Relaxed structures: amorphous Si71B23N6 at 2.301 g/cm³

A learned potential made each cell by melting and quenching, and DFT then relaxed it at 0 K.

A cell of the glass, at a fixed density (B22N6Si69), relaxed in r2SCAN+rVV10:
97
Lattice="11.7705 0 0 0 11.7705 0 0 0 11.7705" pbc="T T T"
Si 6.982 10.258 0.011
Si 0.532 6.465 0.052
Si 2.599 1.824 0.28
Si 8.645 7.238 0.258
N 0.137 3.214 0.361
B 2.474 7.337 0.366
Si 5.791 3.954 0.501
B 3.124 3.741 0.583
Si 1.304 4.424 0.587
Si 3.213 11.348 0.692
Si 8.872 11.673 0.675
N 4.196 4.636 0.783
Si 10.308 3.641 0.889
Si 5.467 11.697 1.038
B 0.071 9.821 1.193
Si 10.318 5.984 1.271
B 10.276 10.409 1.361
Si 3.656 6.192 1.541
Si 1.251 8.267 1.61
Si 7.144 8.594 1.624
Si 8.167 1.343 2.596
Si 2.205 1.823 2.649
B 11.429 10.799 2.559
Si 1.692 11.236 2.554
Si 6.37 3.26 2.668
Si 5.358 7.448 2.668
Si 9.352 9.168 2.675
Si 10.038 2.796 3.04
B 5.987 10.945 3.004
B 2.759 5.484 3.234
B 7.43 9.944 3.211
Si 10.156 7.052 3.344
Si 4.134 2.77 3.648
Si 6.436 5.552 3.737
B 7.462 11.603 3.709
Si 0.694 7.36 3.773
N 1.532 5.824 3.877
Si 0.447 2.595 3.997
Si 4.738 9.538 4.026
N 3.383 4.43 4.194
B 8.6 10.356 4.309
Si 2.329 10.085 4.532
Si 10.577 10.843 4.464
Si 8.508 6.134 4.734
Si 9.525 4.064 4.973
Si 1.652 4.455 4.984
B 1.072 8.62 5.244
Si 4.672 5.301 5.303
Si 6.84 0.556 5.484
Si 11.613 0.93 5.53
Si 4.826 1.709 5.604
Si 7.583 9.142 5.756
B 5.461 9.47 5.937
Si 8.205 2.471 6.039
Si 11.072 9.288 6.181
B 8.178 7.173 6.409
Si 1.726 11.607 6.388
B 6.532 10.694 6.706
Si 4.953 3.642 6.852
B 9.334 8.399 6.949
Si 4.166 6.958 7.002
Si 2.028 8.563 6.991
Si 10.131 1.768 7.146
Si 10.861 4.007 7.092
B 4.177 8.925 7.144
Si 3.801 0.439 7.233
B 4.857 10.494 7.17
Si 1.399 4.685 7.359
Si 7.121 4 7.467
B 7.568 6.039 7.755
Si 0.519 10.309 7.932
B 8.869 7.142 8
Si 7.883 10.312 8.224
Si 1.417 6.858 8.438
Si 3.297 3.724 8.515
Si 9.707 5.345 8.653
B 8.99 8.665 8.716
Si 8.869 0.693 8.82
Si 4.213 5.864 9.125
Si 7.217 2.347 9.219
Si 4.126 9.417 9.184
Si 6.442 6.616 9.345
Si 3.757 1.503 9.42
Si 11.247 6.792 9.733
Si 6.449 9.077 9.758
Si 8.587 3.931 10.222
Si 2.941 7.508 10.166
Si 2.758 11.178 10.202
Si 0.34 11.15 10.285
Si 9.918 8.561 10.475
N 11.605 1.04 10.813
Si 9.835 1.259 10.866
Si 5.625 1.897 10.971
N 9.452 2.923 11.337
Si 7.239 5.528 11.255
B 0.637 1.973 11.544
B 10.952 9.946 11.524

A cell of the glass, at a fixed density (B24N6Si73), relaxed in r2SCAN+rVV10:
103
Lattice="11.9987 0 0 0 11.9987 0 0 0 11.9987" pbc="T T T"
Si 1.746 1.709 0.013
N 9.713 0.541 0.162
Si 5.96 3.858 0.211
N 10.488 9.704 0.279
B 5.601 1.898 0.5
Si 9.436 4.494 0.457
Si 0.867 7.947 0.755
Si 2.649 11.692 0.838
Si 4.908 7.416 0.924
Si 5.924 10.835 0.895
Si 9.438 2.052 1.182
Si 10.119 11.166 1.184
B 6.189 0.747 1.633
Si 9.543 6.611 1.736
Si 4.161 1.314 1.776
Si 0.963 4.89 1.786
Si 5.502 5.394 1.882
Si 1.648 9.823 1.933
N 11.455 11.818 2.107
Si 1.291 2.628 2.164
Si 5.164 9.245 2.413
Si 11.278 1.529 2.504
Si 3.238 5.058 2.51
Si 11.844 6.791 2.569
Si 7.818 1.308 2.709
B 0.368 11.043 2.891
B 5.526 0.24 3.057
Si 8.662 11.126 3.223
Si 3.338 2.802 3.348
Si 3.144 8.99 3.589
Si 8.255 7.284 3.673
Si 7.099 9.319 3.707
Si 6.077 6.1 4.078
N 11.032 1.726 4.222
Si 3.592 6.692 4.179
N 5.397 11.674 4.248
N 0.654 11.312 4.276
Si 8.245 2.903 4.43
B 10.347 2.938 4.716
Si 0.222 7.734 4.764
Si 1.365 9.855 5
Si 0.232 0.796 5.121
B 3.81 2.234 5.18
Si 9.907 7.631 5.43
Si 4.606 0.431 5.524
Si 6.783 4.47 5.619
Si 9.259 11.31 5.6
B 11.025 4.11 5.712
Si 2.006 2.09 5.913
Si 2.01 6.383 5.952
Si 6.591 8.757 5.989
Si 8.182 1.342 6.148
Si 0.946 4.173 6.188
Si 4.954 3.229 6.506
Si 10.221 5.705 6.697
Si 8.769 9.256 6.752
Si 10.91 0.441 7.042
Si 6.143 1.287 7.213
Si 11.048 2.825 7.296
Si 1.49 10.165 7.33
Si 3.68 11.243 7.356
Si 8.094 5.155 7.522
Si 5.074 7.704 7.53
B 3.091 7.007 7.572
Si 8.805 2.947 7.843
Si 2.195 0.946 7.994
B 4.086 3.68 8.275
B 0.567 11.822 8.266
Si 1.456 8.086 8.402
Si 11.352 6.793 8.6
Si 5.052 9.8 8.607
Si 0.94 3.512 8.711
B 8.981 9.355 8.745
B 2.766 2.649 8.897
Si 4.07 5.707 8.896
B 10.211 10.362 8.892
B 10.961 11.827 8.984
B 0.067 10.48 9.136
B 5.954 6.673 9.193
B 7.595 6.039 9.331
Si 6.747 0.692 9.358
Si 7.302 10.366 9.408
Si 9.222 7.494 9.644
B 4.236 2.83 9.703
Si 8.316 2.308 9.963
Si 0.825 5.511 9.954
B 2.307 9.084 10.139
B 3.939 9.268 10.313
B 0.763 9.629 10.358
Si 10.174 1.039 10.53
B 2.779 5.775 10.538
B 3.066 2.331 10.647
Si 5.61 7.99 10.716
Si 4.956 1.162 10.776
Si 11.948 2.555 10.756
Si 7.774 4.508 10.756
Si 3.843 4.267 11.21
Si 4.198 10.998 11.318
Si 2.916 7.438 11.606
Si 7.277 9.461 11.581
B 11.783 9.294 11.74
Si 11.705 4.645 11.803
Si 9.342 8.32 11.959

A cell of the glass, at a fixed density (B22N6Si69), relaxed in r2SCAN+rVV10:
97
Lattice="11.7705 0 0 0 11.7705 0 0 0 11.7705" pbc="T T T"
B 3.245 7.259 0.145
Si 5.888 0.064 0.415
Si 9.336 0.666 0.497
N 4.608 7.252 0.54
Si 8.302 7.599 0.49
B 0.061 7.079 0.7
Si 9.299 9.759 0.714
Si 0.052 3.156 0.937
Si 11.631 9.098 1.059
Si 5.786 4.195 1.284
Si 1.314 10.942 1.3
Si 8.211 3.293 1.36
Si 1.83 6.441 1.39
Si 3.984 0.758 1.565
Si 11.473 0.882 1.578
B 10.148 4.107 1.67
Si 10.458 6.056 1.733
Si 7.637 11.238 1.817
Si 5.142 6.363 2.045
Si 1.9 4.15 2.172
Si 4.031 2.982 2.434
Si 7.147 7.372 2.589
N 7.795 2.579 2.938
Si 2.928 11.148 3.148
Si 6.887 9.599 3.302
Si 10.803 9.097 3.429
Si 7.448 1.069 3.629
Si 10.624 3.581 3.654
Si 1.706 5.923 3.786
Si 11.401 1.343 3.867
Si 10.403 6.878 3.97
Si 3.977 6.175 4.201
Si 8.435 3.379 4.36
Si 4.947 10.481 4.404
Si 8.877 9.901 4.55
Si 1.897 0.895 4.645
Si 8.164 6.432 4.578
Si 3.842 2.414 4.784
N 7.639 4.807 4.869
Si 9.869 0.132 5.225
Si 5.618 0.851 5.176
B 0.255 6.543 5.178
B 4.781 4.758 5.388
Si 11.538 4.547 5.59
B 6.436 4.59 5.753
N 7.537 7.272 5.979
Si 8.433 1.798 6.094
B 3.749 3.835 6.323
Si 4.165 7.371 6.391
Si 8.366 8.723 6.536
Si 1.745 3.846 6.617
Si 5.043 9.55 6.565
B 0.44 7.341 6.684
Si 6.254 6.377 6.806
Si 1.432 11.737 6.783
B 6.623 1.2 7.046
Si 11.044 10.779 7.015
Si 9.941 3.477 7.074
Si 6.301 3.294 7.36
Si 10.665 8.439 7.453
B 6.948 9.921 7.479
Si 3.372 10.794 7.642
Si 2.181 7.471 7.771
B 7.527 11.627 7.811
Si 1.577 1.986 7.988
B 4.177 3.474 7.991
Si 4.552 0.956 8.099
Si 0.938 5.49 8.063
Si 9.513 0.059 8.483
Si 8.332 4.08 8.635
N 3.356 2.19 8.675
B 6.379 0.694 8.857
B 6.406 10.726 8.909
Si 10.469 2.169 8.968
Si 6.614 5.672 8.975
B 5.114 4.339 9.054
N 0.432 2.126 9.304
Si 7.468 9.008 9.324
Si 10.396 8.186 9.827
B 0.205 5.182 9.883
Si 3.237 10.267 9.959
B 7.303 7.164 10.208
Si 9.294 10.246 10.174
B 9.286 3.126 10.294
Si 9.963 5.021 10.306
Si 2.224 8.115 10.252
Si 3.05 2.47 10.51
Si 0.873 3.379 10.5
B 9.022 6.789 10.485
Si 6.598 1.684 10.641
Si 5.474 10.125 10.671
Si 5.102 3.491 10.902
B 0.248 6.463 10.88
B 0.283 8.121 10.961
Si 2.644 0.272 11.417
B 8.38 2.192 11.402
Si 5.954 7.992 11.447

A cell of the glass, at a fixed density (B24N6Si73), relaxed in r2SCAN+rVV10:
103
Lattice="11.9987 0 0 0 11.9987 0 0 0 11.9987" pbc="T T T"
Si 9.516 3.407 0.054
Si 3.371 9.067 0.069
Si 9.609 7.052 0.183
Si 6.039 4.332 0.281
Si 5.549 8.251 0.303
Si 3.408 11.399 0.336
B 0.905 3.559 0.362
B 1.062 6.485 0.476
Si 8.202 5.199 0.613
Si 9.688 11.984 0.677
B 1.974 4.889 0.866
Si 1.233 11.81 1.041
B 0.187 5.064 1.104
Si 4.735 1.013 1.424
Si 1.657 8.183 1.465
Si 1.147 2.07 1.704
Si 9.476 1.96 1.906
B 3.031 4.744 2.208
Si 4.948 4.541 2.318
Si 0.336 10.029 2.325
Si 9.957 10.31 2.418
Si 8.909 8.176 2.497
Si 6.657 8.885 2.461
Si 3.285 2.577 2.552
Si 8.953 5.697 2.76
Si 11.239 4.917 2.9
Si 11.41 2.583 3.124
Si 5.997 0.696 3.338
Si 2.976 7.905 3.443
Si 7.846 2.119 3.648
B 6 4.79 4.022
Si 2.678 5.616 3.977
Si 7.14 10.775 4.043
Si 5.238 8.084 4.122
B 9.177 11.246 4.064
B 7.552 5.517 4.242
B 9.235 0.877 4.469
Si 4.187 1.69 4.506
B 7.391 3.836 4.605
N 2.527 9.184 4.613
Si 0.852 9.718 4.613
Si 0.464 5.736 4.7
B 6.146 6.433 4.739
Si 9.132 7.924 4.987
B 11.367 2.13 5.078
N 10.181 1.446 5.447
Si 11.521 7.79 5.366
Si 4.467 5.374 5.549
Si 5.555 3.245 5.625
B 7.717 6.531 5.633
B 8.355 4.872 5.653
Si 3.89 9.405 5.707
Si 9.478 10.146 5.665
N 0.348 2.654 6.072
N 4.407 11.063 6.121
Si 3.171 0.273 6.156
Si 0.89 11.237 6.446
Si 6.159 11.306 6.375
Si 0.368 4.379 6.59
Si 6.935 1.631 6.774
Si 9.287 2.016 6.867
Si 9.875 4.316 6.857
Si 0.867 1.443 7.152
N 2.7 1.578 7.472
Si 3.43 6.109 7.569
Si 7.192 6.855 7.574
Si 10.941 10.343 7.633
Si 11.251 8.031 7.673
Si 3.775 8.384 7.808
Si 3.347 3.307 7.867
N 6.436 10.538 7.937
B 1.884 4.739 8.037
Si 6.068 8.798 8.269
Si 9.238 7.212 8.721
Si 5.375 5.583 8.797
Si 6.648 2.468 8.945
B 5.003 3.595 8.927
Si 9.944 1.282 8.979
Si 10.042 5.079 9.071
Si 2.516 1.186 9.284
Si 0.51 8.28 9.637
Si 5.993 11.233 9.564
Si 2.67 9.19 9.704
Si 0.189 1.737 9.761
Si 8.756 3.237 9.765
B 1.389 4.937 9.758
Si 10.948 10.037 10.03
Si 3.595 11.298 9.983
B 11.674 5.106 10.25
B 6.659 0.966 10.266
Si 3.721 2.928 10.432
Si 6.693 9.205 10.52
B 0.539 3.583 10.621
B 0.695 6.534 10.627
Si 9.025 8.699 10.552
Si 8.524 0.709 10.768
Si 5.057 6.155 11.137
B 2.167 3.981 11.189
Si 2.639 5.942 11.193
Si 11.648 11.913 11.337
Si 5.602 2.044 11.57
B 11.359 4.22 11.773
B 11.445 6.046 11.814

A cell of the glass, at a fixed density (B22N6Si69), relaxed in r2SCAN+rVV10:
97
Lattice="11.7705 0 0 0 11.7705 0 0 0 11.7705" pbc="T T T"
B 2.538 11.594 0.023
Si 7.558 4.534 0.268
N 1.858 0.991 0.475
B 8.904 7.909 0.806
Si 9.465 11.609 0.794
Si 11.088 2.957 1.01
Si 4.674 6.758 1.01
B 6.265 9.828 1.012
Si 9.254 5.957 1.065
Si 8.906 2.098 1.181
B 7.504 8.682 1.227
Si 5.478 4.623 1.313
Si 3.085 10.079 1.314
Si 2.365 6.11 1.448
Si 5.003 1.557 1.595
B 7.863 10.443 1.602
B 5.798 8.29 1.748
Si 2.706 1.639 1.918
B 4.903 9.792 2.21
Si 6.227 11.459 2.279
Si 9.308 8.951 2.549
Si 2.223 3.959 2.573
Si 10.809 10.728 2.599
B 9.563 5.793 3.027
Si 1.417 10.148 2.951
Si 5.782 3.162 3.109
Si 0.032 3.352 3.194
Si 1.107 6.982 3.183
Si 8.033 2.84 3.415
Si 6.381 7.448 3.539
B 11.07 6.383 3.779
B 9.608 7.399 3.831
B 5.28 10.554 3.796
Si 2.166 0.437 3.874
B 10.567 4.693 3.998
B 8.147 6.373 4.024
B 8.783 4.634 4.13
Si 6.806 9.528 4.455
Si 10.391 0.145 4.623
Si 3.115 4.731 4.622
Si 4.142 6.976 4.593
Si 2.061 8.518 4.625
Si 0.404 1.635 4.796
Si 4.104 11.573 5.01
Si 5.082 3.554 5.304
B 10.682 7.258 5.267
Si 8.501 1.376 5.372
B 11.25 5.574 5.385
B 8.917 7.283 5.422
B 9.782 4.6 5.61
B 8.274 5.606 5.625
Si 8.45 9.132 6.009
Si 1.265 4.837 6.164
Si 0.172 8.614 6.16
B 9.854 6.146 6.355
Si 10.409 10.413 6.363
Si 4.918 1.546 6.574
Si 6.505 5.029 6.615
Si 9.248 3.07 6.785
N 7.864 0.551 6.934
Si 0.993 2.57 6.925
Si 4.662 6.673 6.854
Si 3.829 10.463 7.064
B 6.575 0.678 7.526
Si 2.434 6.142 7.718
Si 5.245 8.75 7.709
Si 9.42 0.261 7.838
Si 3.012 1.985 8.024
Si 7.55 8.973 8.09
Si 10.361 6.248 8.241
Si 0.599 7.576 8.217
Si 11.025 2.115 8.547
Si 7.61 3.767 8.561
Si 3.481 11.757 9.029
Si 10.039 4.2 9.303
Si 5.862 0.3 9.447
Si 8.589 7.269 9.358
N 9.168 11.735 9.551
Si 2.745 5.357 9.855
Si 4.593 8.593 9.921
Si 8.393 10.165 9.888
Si 7.049 5.639 10.026
N 11.293 1.206 10.137
Si 2.718 3.065 10.132
Si 6.72 2.368 10.369
Si 0.451 8.346 10.425
N 2.651 11.123 10.421
B 10.152 0.378 10.543
Si 4.806 6.353 10.46
Si 6.218 10.106 10.799
Si 9.773 8.597 10.938
Si 2.572 9.39 10.868
Si 0.755 1.948 11.257
Si 1.05 6.209 11.257
Si 4.731 3.008 11.476
Si 10.86 4.899 11.52
N 7.874 2.794 11.677

A cell of the glass, at a fixed density (B24N6Si73), relaxed in r2SCAN+rVV10:
103
Lattice="11.9987 0 0 0 11.9987 0 0 0 11.9987" pbc="T T T"
N 7.44 4.119 0.126
Si 3.818 3.372 0.306
Si 2.433 5.24 0.318
Si 11.038 11.438 0.32
Si 2.705 1.315 0.377
Si 10.502 3.609 0.427
Si 10.253 5.962 0.552
Si 6.545 11.835 0.79
Si 6.562 5.461 0.858
Si 4.218 11.691 1.065
Si 4.997 8.181 1.185
Si 8.397 3.226 1.295
Si 0.608 0.937 1.355
Si 0.915 8.019 1.547
Si 8.36 8.611 1.505
Si 3.083 6.949 1.842
B 11.545 6.603 2.007
B 7.248 10.308 2.038
Si 0.829 5.065 2.104
Si 8.465 6.202 2.077
Si 9.631 10.489 2.148
Si 11.807 2.955 2.209
Si 5.112 4.258 2.241
Si 7.075 1.575 2.277
B 6.431 8.845 2.519
B 5.744 2.685 3.304
Si 0.966 9.534 3.334
Si 0.841 11.857 3.337
B 2.419 5.726 3.367
Si 4.294 11.366 3.362
Si 8.49 4.169 3.535
B 4.12 5.465 3.518
Si 7.837 0.125 3.949
Si 10.938 6.725 4.009
Si 6.274 10.361 4.017
B 9.621 11.302 4.002
B 6.567 4.07 4.11
Si 6.611 7.497 4.088
N 3.854 0.809 4.345
B 4.491 2.053 4.262
B 1.406 4.896 4.273
B 5.709 5.639 4.3
Si 10.456 3 4.372
B 2.974 4.674 4.517
Si 2.955 9.848 4.472
Si 11.04 0.584 4.654
Si 8.779 6.499 4.884
Si 2.409 0.055 5.018
B 5.925 2.798 5.061
Si 11.705 8.674 5.058
Si 11.729 4.9 5.24
B 4.343 5.425 5.325
Si 9.606 9.738 5.27
B 7.977 8.42 5.592
B 6.294 8.954 5.585
B 5.833 4.473 5.742
Si 6.829 1.138 5.813
Si 3.994 3.42 5.762
Si 4.274 8.877 6.125
Si 0.601 0.303 6.535
Si 9.773 3.086 6.778
Si 3.817 6.722 6.794
Si 8.481 5.085 6.87
N 10.101 10.307 6.864
B 8.59 7.657 7.018
Si 11.811 10.056 7.033
B 7.045 8.358 7.133
B 6.563 4.754 7.3
Si 8.395 1.347 7.574
Si 11.848 5.558 7.564
Si 6.07 0.058 7.71
Si 3.199 2.533 7.744
Si 5.939 6.623 7.918
Si 9.268 11.187 8.048
Si 1.885 6.621 8.206
Si 9.813 6.656 8.18
Si 3.514 9.931 8.174
Si 3.826 0.285 8.282
Si 1.056 1.857 8.297
Si 7.225 10.051 8.3
Si 11.348 3.431 8.497
N 0.114 9.677 8.713
Si 6.418 3.449 8.927
B 6.926 1.428 9.05
Si 1.588 8.803 9.126
N 10.336 11.33 9.428
Si 4.145 3.559 9.788
B 11.455 10.459 9.764
Si 2.699 1.373 10.041
Si 3.053 5.683 10.023
Si 4.86 9.43 10.034
Si 5.036 7.045 10.089
Si 9.942 2.806 10.311
B 6.833 9.936 10.256
Si 8.029 4.31 10.471
Si 9.073 6.531 10.482
Si 7.29 0 10.576
Si 9.635 0.402 10.663
N 11.935 10.387 11.171
Si 7.576 8.29 11.251
Si 1.287 9.244 11.5
B 6.018 7.053 11.831
Si 3.618 9.753 11.981
